Relaxed structures from a DFT study of one Cu atom on free-standing monolayer 1H-MoS2 with two S vacancies, one in each face and as close as they can be, at 2% biaxial tension

They can include metastable forms and reference structures, such as a clean host or a free molecule. Learned potentials proposed many of the starting structures, and made any amorphous part.

A slab (CuMo27S52, net moment 1 μB), relaxed in r2SCAN+rVV10:
80
Lattice="14.5613 8.407 0 -14.5613 8.407 0 0 0 17" pbc="T T F"
S 1.562 2.704 6.81
S -4.849 2.803 6.802
S -1.593 2.766 6.785
S 4.833 2.791 6.81
S -9.726 5.614 6.808
S -6.48 5.611 6.803
S -3.237 5.602 6.799
S -0.002 5.584 6.808
S 3.224 5.572 6.808
S 6.475 5.601 6.807
S 9.734 5.62 6.808
S -11.438 8.408 6.809
S -8.123 8.413 6.808
S -4.86 8.417 6.805
S -1.62 8.407 6.803
S 1.619 8.397 6.803
S 4.858 8.397 6.804
S 8.116 8.411 6.804
S 11.416 8.424 6.809
S -6.473 11.215 6.807
S -3.219 11.231 6.805
S 0.003 11.214 6.802
S 3.232 11.21 6.799
S 6.47 11.208 6.802
S -1.557 14.084 6.81
S 1.598 14.053 6.784
Mo -1.526 0.96 8.327
Mo -6.473 3.739 8.337
Mo -3.23 3.731 8.334
Mo -0.01 3.698 8.343
Mo 3.211 3.698 8.346
Mo 6.464 3.732 8.342
Mo -8.105 6.543 8.339
Mo -4.856 6.542 8.337
Mo -1.621 6.532 8.338
Mo 1.614 6.524 8.34
Mo 4.849 6.524 8.339
Mo 8.105 6.542 8.339
Mo 11.37 6.565 8.339
Mo -9.753 9.339 8.346
Mo -6.487 9.345 8.34
Mo 0.002 9.34 8.337
Mo 3.237 9.338 8.337
Mo 6.483 9.337 8.338
Mo 9.741 9.35 8.338
Mo -3.234 9.354 8.338
Mo 4.846 12.145 8.337
Mo -4.843 12.156 8.339
Mo -1.593 12.169 8.339
Mo 1.616 12.152 8.334
Mo 0.07 15.015 8.328
Mo 3.198 14.957 8.343
Mo -13.072 9.265 8.355
S 1.568 2.715 9.881
S -4.849 2.806 9.868
S -1.606 2.76 9.882
S 4.838 2.793 9.877
S -6.478 5.61 9.872
S -3.238 5.6 9.872
S -0.004 5.588 9.872
S 3.225 5.579 9.874
S 6.476 5.604 9.873
S 9.734 5.621 9.87
S -11.425 8.407 9.882
S -8.117 8.411 9.874
S -4.858 8.415 9.871
S -1.619 8.407 9.872
S 1.619 8.4 9.872
S 4.858 8.399 9.87
S 8.115 8.412 9.872
S 11.425 8.434 9.862
S -6.47 11.214 9.874
S -3.219 11.231 9.872
S 0.005 11.213 9.868
S 3.23 11.21 9.872
S 6.47 11.209 9.871
S 1.588 14.044 9.882
S 4.837 14.017 9.872
S -1.545 14.086 9.862
Cu 14.499 8.373 10.216

A slab (CuMo27S52, net moment 1 μB), relaxed in r2SCAN+rVV10:
80
Lattice="14.5613 8.407 0 -14.5613 8.407 0 0 0 17" pbc="T T F"
S -1.544 2.694 6.808
S -4.815 2.779 6.809
S 1.611 2.754 6.784
S -9.716 5.609 6.807
S -6.458 5.59 6.806
S -3.207 5.561 6.806
S 0.019 5.573 6.807
S 3.255 5.591 6.799
S 6.498 5.6 6.802
S -11.401 8.413 6.809
S -8.099 8.4 6.804
S -4.842 8.385 6.804
S -1.602 8.385 6.802
S 1.638 8.395 6.802
S 4.878 8.406 6.804
S 8.141 8.402 6.806
S 11.457 8.397 6.808
S -9.695 11.198 6.801
S -6.452 11.197 6.802
S -3.215 11.198 6.799
S 0.015 11.202 6.801
S 3.237 11.22 6.804
S 6.49 11.203 6.806
S -4.817 14.01 6.807
S -1.58 14.041 6.784
S 1.575 14.071 6.809
Mo 1.541 0.95 8.327
Mo -6.446 3.721 8.341
Mo -3.193 3.687 8.345
Mo 0.028 3.687 8.342
Mo 3.247 3.72 8.333
Mo -8.088 6.53 8.338
Mo -4.832 6.512 8.338
Mo -1.596 6.512 8.339
Mo 1.639 6.521 8.337
Mo 4.874 6.531 8.336
Mo 8.123 6.532 8.339
Mo -11.352 6.553 8.338
Mo -9.724 9.339 8.338
Mo -6.466 9.326 8.337
Mo -3.22 9.326 8.336
Mo 0.016 9.328 8.336
Mo 3.251 9.342 8.337
Mo 6.505 9.334 8.338
Mo 9.771 9.328 8.345
Mo -8.071 12.135 8.336
Mo -4.829 12.133 8.337
Mo -1.599 12.14 8.333
Mo 4.861 12.145 8.338
Mo 1.611 12.157 8.338
Mo -3.18 14.946 8.342
Mo -0.052 15.002 8.327
Mo -1.47 0.85 8.353
S -1.551 2.704 9.881
S 1.623 2.749 9.882
S -4.82 2.782 9.876
S -9.717 5.609 9.87
S -6.459 5.592 9.873
S -3.208 5.567 9.873
S 0.022 5.577 9.871
S 3.256 5.589 9.871
S 6.496 5.599 9.871
S -11.408 8.422 9.862
S -8.099 8.4 9.871
S -4.841 8.387 9.87
S -1.602 8.388 9.871
S 1.637 8.395 9.87
S 4.876 8.404 9.87
S 8.135 8.4 9.873
S 11.444 8.397 9.88
S -9.695 11.202 9.868
S -6.453 11.197 9.87
S -3.213 11.198 9.871
S 0.012 11.201 9.868
S 3.237 11.219 9.871
S 6.488 11.203 9.873
S -4.819 14.006 9.871
S -1.57 14.033 9.882
S 1.563 14.074 9.862
Cu -14.484 8.362 10.216
